Relaxed structures: amorphous As40Ge13Se39Te8

A learned potential made each cell by melting and quenching, and DFT then relaxed it at 0 K.

A cell of the glass, with its volume free (As40Ge13Se39Te8), relaxed in r2SCAN+rVV10:
100
Lattice="14.2523 0 0 0 14.2523 0 0 0 14.2523" pbc="T T T"
Te 4.674 9.66 0.014
As 9.26 11.324 0.049
Ge 7.595 6.7 0.364
Se 12.433 8.997 0.353
Se 9.889 6.096 0.469
Se 13.199 1.712 0.81
Ge 11.583 11.202 0.752
As 3.894 13.137 0.849
As 5.262 0.997 0.853
As 12.332 3.941 1.178
As 6.373 4.775 1.33
As 8.979 13.226 1.598
As 7.374 8.778 1.679
Se 1.551 0.227 1.919
As 4.535 6.328 1.892
As 2.17 8.531 2.142
Se 0.915 10.609 2.2
Se 6.737 12.364 2.228
Te 14.194 5.308 2.518
As 2.065 3.722 2.579
As 4.207 9.822 2.58
As 9.819 5.887 2.861
As 9.504 8.346 2.924
Se 4.715 1.821 3.021
Te 10.812 12.018 3.114
Se 7.754 4.676 3.29
As 5.708 7.957 3.317
As 2.926 0.24 3.791
As 3.537 5.275 3.906
As 13.478 1.222 4.357
Ge 1.493 2.158 4.429
Se 10.195 2.581 4.584
Te 2.105 7.414 4.556
Se 7.505 0.262 5.127
Se 8.498 8.803 5.06
Se 12.47 9.147 5.073
As 12.404 3.268 5.265
Se 1.218 10.96 5.455
As 8.709 12.541 5.871
Se 5.497 3.091 6.075
Ge 10.485 8.784 6.351
As 8.933 1.708 6.48
Te 14.063 14.051 6.488
As 6.185 5.359 6.652
Te 1.789 3.255 6.809
As 13.705 10.162 6.924
As 10.434 14.019 6.954
Se 10.27 6.52 7.073
As 6.857 11.383 7.092
Se 3.667 13.731 7.165
Ge 2.606 11.61 7.317
As 12.234 2.831 7.7
Te 3.881 6.233 7.699
Se 4.005 9.717 7.656
As 0.341 7.973 7.821
Se 10.48 10.439 8.069
As 0.142 1.725 8.164
Ge 5.828 2.708 8.381
Ge 5.59 13.015 8.397
Se 13.345 4.806 8.518
Se 7.239 4.578 8.71
Ge 8.214 10.345 8.874
Se 6.87 0.693 9.027
Ge 11.622 6.333 9.004
Se 7.361 8.091 8.99
Ge 2.111 9.191 9.066
Se 1.346 11.464 9.337
As 10.067 13.768 9.4
Se 12.995 8.184 9.651
Se 3.796 2.978 9.817
Te 12.615 13.229 9.86
Se 9.98 1.843 10.032
As 4.225 5.448 10.14
Se 5.044 12.091 10.553
Se 10.19 5.602 10.795
As 1.918 6.077 10.891
Ge 8.587 7.386 10.93
As 3.614 13.925 11.065
Se 2.72 8.354 11.179
As 8.075 10.698 11.34
Se 0.821 2.735 11.578
As 12.704 3.208 11.633
Se 9.902 9.164 11.712
Se 12.523 11.411 11.677
Ge 4.927 1.823 11.799
Se 6.859 3.297 11.925
Ge 8.634 1.754 12.009
As 9.46 12.566 12.171
Se 6.77 6.885 12.37
Se 7.532 13.989 12.536
As 11.911 1.323 13.098
Se 2.559 13.293 13.071
Se 2.569 5.698 13.157
As 13.097 4.993 13.311
As 1.013 3.9 13.714
Se 3.835 2.494 13.806
Se 9.944 2.55 13.799
As 13.402 12.361 13.762
As 0.286 10.136 14.17
As 5.959 11.967 14.221

A cell of the glass, with its volume free (As40Ge13Se39Te8), relaxed in r2SCAN+rVV10:
100
Lattice="14.1786 0 0 0 14.1786 0 0 0 14.1786" pbc="T T T"
Se 4.872 6.082 0.166
Ge 12.477 4.416 0.331
As 5.549 11.878 0.36
Se 13.595 9.087 0.694
Se 0.535 3.834 0.846
Se 11.255 2.501 0.987
As 7.805 0.453 1.224
Ge 14.113 13.109 1.175
Se 5.27 9.673 1.307
Se 1.792 11.526 1.383
Te 5.676 1.981 1.452
As 8.803 11.413 1.65
Se 11.888 6.189 1.795
Te 8.342 7.817 1.788
As 12.222 11.615 1.754
As 9.557 5.5 1.954
Se 10.393 13.206 2.027
Se 1.761 7.52 2.143
Ge 3.669 6.134 2.208
As 6.87 12.674 2.437
Se 0.353 0.742 2.645
Te 3.005 3.711 2.982
As 3.243 12.586 3.015
As 6.1 1.427 3.985
Se 4.964 7.074 3.998
Se 8.403 2.271 4.081
As 6.399 5.137 4.132
Ge 9.144 8.68 4.083
Se 11.277 9.665 4.271
Ge 1.358 13.504 4.268
Te 3.644 10.671 4.729
Se 11.835 0.74 4.847
As 4.769 3.384 4.873
As 1.159 9.796 4.855
As 8.525 12.055 4.923
Se 7.426 9.875 5.201
Se 14.066 11.854 5.158
Se 13.398 6.582 5.288
As 13.006 2.769 5.39
Se 9.647 6.653 5.42
Se 2.002 0.959 5.9
Ge 9.861 1.58 5.95
Ge 11.7 8.108 6.231
Se 7.107 13.322 6.404
As 10.958 3.759 6.452
Te 2.611 5.135 6.625
As 6.59 5.454 6.577
Te 10.482 12.117 6.746
As 3.836 13.981 7.03
Ge 0.707 6.83 7.11
Se 1.457 9.095 7.179
As 8.163 7.247 7.279
Se 7.327 3.383 7.405
As 9.037 14.086 7.7
As 13.867 2.442 7.772
Ge 4.595 6.152 7.961
Se 5.076 8.485 7.959
As 13.753 14.142 8.039
As 2.686 12.224 8.327
Se 4.179 1.584 8.564
Se 13.228 10.863 8.607
Se 11.725 3.188 8.663
As 9.333 5.848 9.067
As 9.867 9.396 9.12
As 12.28 8.751 9.176
Se 14.013 6.262 9.266
Se 11.868 0.116 9.601
Ge 7.345 4.385 9.607
As 1.27 13.531 9.845
As 1.22 4.373 9.909
As 4.635 11.851 9.883
Se 5.106 5.132 10.041
Ge 4.463 9.387 10.135
As 2.543 1.398 10.333
Ge 12.101 12.052 10.352
Se 9.308 7.592 10.704
Se 2.337 8.463 10.676
Se 9.86 11.167 10.716
Te 7.252 2.262 11.105
As 13.683 3.162 11.355
Se 13.096 8.77 11.54
As 9.842 2.307 11.701
Se 6.041 8.624 11.775
Se 2.283 5.229 11.95
As 3.395 12.064 11.983
Se 12.383 5.004 12.204
Te 3.997 0.358 12.313
As 13.553 11.706 12.342
Se 10.025 0.036 12.499
As 1.48 3.153 12.926
As 2.29 9.18 12.992
As 7.691 13.854 13.025
Se 13.825 14.014 13.183
As 11.641 8.841 13.472
As 7.775 11.455 13.484
Ge 4.544 8.38 13.608
As 11.442 11.339 13.595
Se 9.028 5.267 13.794
As 9.169 2.868 14.008
As 0.91 7.33 14.039

A cell of the glass, with its volume free (As40Ge13Se39Te8), relaxed in r2SCAN+rVV10:
100
Lattice="14.1863 0 0 0 14.1863 0 0 0 14.1863" pbc="T T T"
Se 13.031 0.804 0.054
Se 4.951 0.625 0.62
As 8.571 11.517 0.807
Se 5.896 9.119 0.852
As 2.816 7.114 1.507
As 11.994 2.221 1.725
Se 4.668 5.569 1.658
As 10.849 12.172 1.672
Ge 13.921 3.777 1.783
As 12.172 10.125 1.967
Se 1.758 2.579 2.109
Se 11.046 5.784 2.21
Te 7.658 3.753 2.398
Ge 6.248 7.213 2.35
As 9.771 8.65 2.485
Ge 6.056 0.317 2.705
Te 8.763 0.272 2.732
Ge 8.604 6.351 2.717
Se 0.547 12.824 2.687
As 8.049 10.383 2.977
As 3.317 8.998 3.227
Se 5.025 12.415 3.165
Se 13.741 5.368 3.565
Ge 1.799 6.181 3.569
As 12.62 1.026 3.769
As 13.7 11.039 3.905
As 9.654 12.092 3.88
Ge 0.846 1.742 4.189
As 5.201 2.069 4.215
Se 5.32 8.224 4.338
As 3.344 4.502 4.547
As 1.792 13.67 4.602
As 10.825 8.031 4.681
Se 1.677 8.207 4.806
As 7.216 3.338 4.907
Ge 8.866 1.502 5.093
Te 11.184 2.696 5.226
Te 8.881 6.349 5.345
As 12.372 12.576 5.389
Ge 5.166 12.711 5.518
Te 1.497 3.427 6.11
Se 4.69 0.768 6.186
Te 9.79 9.881 6.228
Se 7.36 12.271 6.308
Te 4.68 5.828 6.424
Se 3.594 11.18 6.39
Se 0.277 13.292 6.442
Se 13.529 9.31 6.833
As 7.968 0.286 7.135
As 11.944 11.02 7.302
Se 12.785 4.471 7.743
Se 4.723 3.77 7.997
Se 10.059 13.776 8.103
As 10.661 7.332 8.343
Se 8.912 4.112 8.543
As 4.524 10.303 8.478
As 0.802 1.688 8.7
Se 1.83 6.294 8.664
As 13.043 8.023 8.798
Se 2.845 0.456 8.898
As 11.018 5.07 9.291
Se 2.307 10.471 9.374
As 5.541 12.494 9.364
As 7.229 7.364 9.453
Ge 3.073 4.472 9.638
As 14.068 5.265 9.696
As 13.383 0.042 9.755
As 7.432 4.981 10.213
As 9.403 8.302 10.239
Se 7.554 11.464 10.213
Ge 8.956 13.415 10.21
Se 7.525 1.095 10.533
Se 12.201 1.995 10.639
As 1.09 3.264 10.582
Se 13.059 9.635 10.575
As 2.693 8.874 11.143
Ge 2.626 13.958 11.145
Se 5.946 8.431 11.219
Se 0.414 13.116 11.513
As 9.652 6.264 11.634
As 0.377 8.013 11.642
Se 4.541 12.585 11.576
As 4.722 2.517 11.715
As 4.359 5.032 11.655
Se 10.531 12.984 11.989
Ge 11.318 0.999 12.578
Se 2.729 1.608 12.683
Se 2.411 5.598 12.805
As 7.797 0.846 12.922
Se 11.507 7.193 12.879
Ge 7.283 8.469 13.237
Se 9.572 2.454 13.278
Se 9.207 9.869 13.328
Te 2.602 10.416 13.298
Se 7.91 6.169 13.375
As 6.124 2.476 13.785
Se 13.849 4.908 13.892
As 0.553 8.939 13.995
Se 13.197 10.774 14.048
As 11.433 5.151 14.129

A cell of the glass, with its volume free (As40Ge13Se39Te8), relaxed in r2SCAN+rVV10:
100
Lattice="14.232 0 0 0 14.232 0 0 0 14.232" pbc="T T T"
Se 10.427 1.775 0.211
Te 2.376 5.451 0.192
As 10.921 12.241 0.172
Ge 6.115 2.126 0.331
Se 6.74 14.08 0.545
As 1.421 7.781 0.711
As 4.382 10.032 1.027
Se 1.483 11.891 0.972
As 11.931 0.139 1.095
Ge 5.945 8.096 1.204
Ge 12.79 5.177 1.388
As 3.66 12.822 1.384
As 8.361 8.557 1.591
Se 12.038 10.853 1.799
Se 3.072 1.078 1.94
Se 10.464 5.097 1.9
Se 13.885 3.161 2.067
Se 6.155 3.416 2.262
As 13.866 7.229 2.34
As 1.783 4.21 2.472
As 2.929 8.655 2.551
Se 4.68 7.024 2.922
Te 7.898 10.759 2.967
Se 10.757 0.032 3.193
Ge 4.63 2.001 3.49
Ge 12.072 12.357 3.713
Se 0.945 5.985 3.877
As 0.11 13.244 3.972
As 1.363 11.091 4.15
Te 3.84 12.049 4.116
Ge 10.326 5.681 4.176
Se 10.568 8.06 4.378
Se 8.074 5.088 4.608
Se 5.983 0.425 4.661
Te 3.673 3.874 5.137
As 7.018 9.536 5.142
As 9.03 12.701 5.559
Se 11.874 4.642 5.666
As 9.383 1.826 5.784
Se 11.168 11.548 5.779
As 1.913 0.991 5.863
As 6.94 2.111 6.156
As 9.128 8.581 6.21
As 2.784 8.659 6.299
As 0.179 13.449 6.418
Se 13.677 8.119 6.531
Ge 8.134 6.33 6.623
As 1.55 10.804 6.64
Se 7.353 11.37 6.683
Se 12.708 0.903 6.858
As 3.704 11.979 6.921
As 0.28 2.516 7.013
As 10.582 3.437 7.277
Se 5.855 6.583 7.299
Se 1.181 5.421 7.403
As 9.321 0.013 7.518
As 4.472 3.151 7.555
As 4.561 9.79 7.637
As 6.852 0.284 7.866
As 3.381 0.955 7.889
As 11.771 7.85 7.992
As 1.311 7.753 8.066
Se 9.204 5.101 8.354
Ge 2.871 4.577 8.841
As 11.88 10.192 8.873
As 1.261 1.455 9.075
As 6.213 6.306 9.672
Te 7.34 2.007 9.798
Se 12.647 6.604 9.846
Se 3.456 10.037 9.816
Se 14.112 10.257 9.826
As 4.38 12.238 10.059
Se 7.106 8.481 10.205
Se 8.027 12.327 10.237
Te 3.664 6.578 10.323
As 12.861 1 10.439
Se 1.879 3.234 10.529
Se 10.418 9.796 10.704
Se 11.173 2.755 10.777
Se 11.63 13.15 10.926
As 8.336 0.12 11.483
Ge 11.344 7.754 11.49
As 5.6 3.499 11.637
As 6.175 11.582 11.708
Te 2.571 13.184 11.682
Ge 13.779 10.301 12.169
Se 9.637 6.32 12.381
Ge 7.781 7.805 12.413
As 6.067 13.946 12.441
Te 14.165 1.418 12.735
As 12.842 12.486 12.851
Ge 12.01 2.805 12.983
Se 7.575 3.225 12.986
Se 3.717 9.517 12.971
Ge 1.843 11.024 12.962
Se 4.149 2.455 13.228
Se 12.87 8.355 13.235
Se 12.684 5.06 13.251
Se 6.017 6.634 13.498
Se 8.345 9.755 13.703

A cell of the glass, with its volume free (As40Ge13Se39Te8), relaxed in r2SCAN+rVV10:
100
Lattice="14.2041 0 0 0 14.2041 0 0 0 14.2041" pbc="T T T"
Te 10.556 12.095 0.01
Se 4.757 1.202 0.393
Ge 6.447 8.359 0.91
Te 14.003 6.115 1.028
Se 13.217 10.049 1.013
Se 2.178 12.473 1.042
As 5.058 4.686 1.147
Ge 12.121 7.957 1.134
As 6.941 1.527 1.404
As 13.402 2.438 1.359
Se 6.258 11.999 1.369
Te 8.805 9.409 1.487
Ge 10.648 0.477 1.555
Ge 4.299 13.403 1.573
Se 12.911 0.294 2.295
Se 1.358 2.773 2.336
As 9.9 2.864 2.251
As 0.81 9.266 2.382
As 3.805 6.272 2.581
As 6.575 3.619 2.791
As 12.018 4.016 2.785
As 9.196 13.368 3.099
As 5.562 7.913 3.18
Se 11.532 7.806 3.433
Se 3.923 9.675 3.426
Ge 5.512 11.429 3.564
Se 4.628 2.822 3.999
As 13.856 7.663 4.044
Se 0.696 11.101 4.004
Se 10.974 12.002 4.023
Se 4.282 13.426 3.966
Se 7.75 6.331 4.521
Ge 0.733 2.995 4.605
Se 9.435 0.886 4.791
As 4.181 5.037 4.784
Se 7.38 10.756 4.882
Se 12.589 3.121 4.977
As 9.247 4.684 5.159
As 13.654 9.696 5.486
Se 1.326 0.94 5.684
Se 1.913 4.796 5.674
As 11.208 13.708 5.751
As 10.989 6.024 6.532
Se 10.282 8.352 6.553
Se 7.886 3.305 6.676
Se 5.085 7.909 6.726
Ge 6 10.072 6.733
Se 4.862 1.029 7.042
Se 1.243 9.048 7.039
Se 4.28 11.655 6.981
As 7.206 6.876 7.314
Te 14.039 12.361 7.302
Se 9.727 12.603 7.339
As 6.175 4.632 7.72
As 5.989 13.259 7.72
As 0.983 1.874 7.863
As 13.881 6.622 8.312
Se 11.873 1.312 8.384
As 10.04 5.045 8.582
Se 7.454 10.289 8.636
Ge 3.154 1.057 8.691
As 10.377 8.985 8.821
As 0.523 10.402 8.908
As 13.838 0.121 9.076
Ge 10.311 13.895 9.242
As 12.835 8.637 9.401
Te 1.944 6.063 9.539
Te 12.501 4.738 9.69
Se 2.995 13.132 9.766
As 7.094 7.179 9.883
Se 6.791 4.804 10.081
As 9.576 7.008 10.054
Se 8.501 0.946 10.161
As 5.377 13.329 10.155
Te 3.607 9.577 10.258
Ge 5.804 10.893 10.317
Se 4.051 2.461 10.363
Se 11.337 12.12 10.4
As 1.943 2.569 11.479
As 12.907 8.211 11.839
As 11.78 6.004 11.939
Ge 1.543 5.925 12.133
As 4.452 7.829 12.067
Se 0.201 11.789 12.106
Se 12.508 1.067 12.219
Se 10.859 9.463 12.275
Se 7.06 10.369 12.274
Ge 12.284 12.928 12.48
As 8.389 0.373 12.555
As 2.248 12.872 12.827
Se 2.928 4.172 12.985
As 13.717 4.85 12.979
Se 1.779 0.97 13.322
Ge 10.478 1.349 13.438
Se 2.386 7.787 13.353
As 7.597 2.65 13.476
As 5.097 9.753 13.538
As 10.048 7.867 13.96
As 9.856 3.639 14.071
Te 6.916 6.028 14.054

A cell of the glass, with its volume free (As40Ge13Se39Te8), relaxed in r2SCAN+rVV10:
100
Lattice="14.2508 0 0 0 14.2508 0 0 0 14.2508" pbc="T T T"
Se 6.545 11.378 0.227
Se 7.792 7.905 0.358
Se 12.467 8.017 0.387
Se 12.73 1.791 0.566
Se 1.935 6.233 0.62
Se 8.881 14.221 0.806
Se 9.318 3.861 0.972
Ge 11.266 9.965 0.972
As 4.601 3.498 1.159
Ge 7.795 2.05 1.307
Se 5.608 5.556 1.901
Se 12.458 11.822 1.874
Ge 11.208 2.918 2.011
Se 2.418 1.121 2.123
Ge 1.784 10.057 2.24
Ge 3.534 6.717 2.319
Se 4.011 9.086 2.397
As 5.771 13.784 2.702
Se 12.27 4.893 2.81
As 0.734 13.78 2.778
Se 10.021 9.375 2.89
As 0.179 8.464 3.217
As 7.171 1.383 3.625
Se 2.195 12.006 3.61
Se 10.846 1.23 3.671
As 11.392 11.141 3.941
As 3.851 0.432 3.977
Se 1.495 4.183 4.131
As 6.614 11.934 4.148
Te 5.082 2.675 4.528
As 2.996 6.013 4.634
Se 8.356 3.847 4.681
As 0.254 0.915 4.802
As 6.361 7.188 4.786
As 13.431 10.033 4.901
As 11.763 4.829 5.136
As 1.725 8.076 5.134
As 8.64 6.279 5.214
Ge 10.377 2.848 5.389
As 12.219 7.951 5.424
Te 7.758 9.222 5.704
As 8.104 13.334 5.682
Ge 14.115 4.677 5.803
Te 4.761 11.695 6.018
Te 12.755 13.729 6.106
As 1.961 0.269 6.513
As 0.023 7.028 6.537
As 5.217 7.616 6.995
As 2.38 2.625 7.326
Te 6.096 13.823 7.279
Se 11.008 8.56 7.447
As 11.167 10.987 7.35
As 6.71 4.318 7.539
Se 8.876 11.845 7.503
Se 10.517 2.356 7.723
Se 0.092 3.322 7.742
As 8.563 6.003 7.666
As 7.373 8.133 8.071
Se 4.752 5.571 8.161
As 0.176 13.948 8.168
Se 1.336 11.853 8.32
As 8.348 1.461 8.44
As 14.179 8.767 8.806
Se 2.045 7.596 9.113
Se 4.634 10.501 9.212
Se 2.827 1.889 9.602
Se 7.191 3.193 9.633
As 12.91 6.825 9.72
As 11.616 13.762 9.823
Te 11.218 11.165 9.959
Ge 2.775 9.603 10.187
As 0.575 10.724 10.341
Ge 9.365 0.437 10.507
As 2.019 3.868 10.748
As 11.09 7.882 11.014
Se 12.955 3.277 11.143
As 5.783 8.162 11.064
Se 7.609 9.677 11.102
Se 7.884 12.971 11.248
Se 4.037 5.16 11.564
As 14.206 6.524 11.816
Se 2.317 13.019 11.793
Se 12.571 13.772 12.028
Se 9.571 2.147 12.138
Se 10.443 5.886 12.134
As 13.036 8.616 12.395
As 4.3 11.8 12.367
Ge 11.879 1.717 12.586
Te 6.898 6.401 12.704
Te 3.8 9.118 12.671
As 12.572 4.975 12.829
Se 1.764 2.836 12.915
Se 5.302 0.625 13.312
Ge 8.077 9.902 13.387
Se 10.193 11.007 13.387
Ge 7.258 13.479 13.504
As 6.309 2.777 13.721
Ge 3.214 4.548 13.704
As 2.675 12.558 14.113
Se 1.202 10.586 14.237
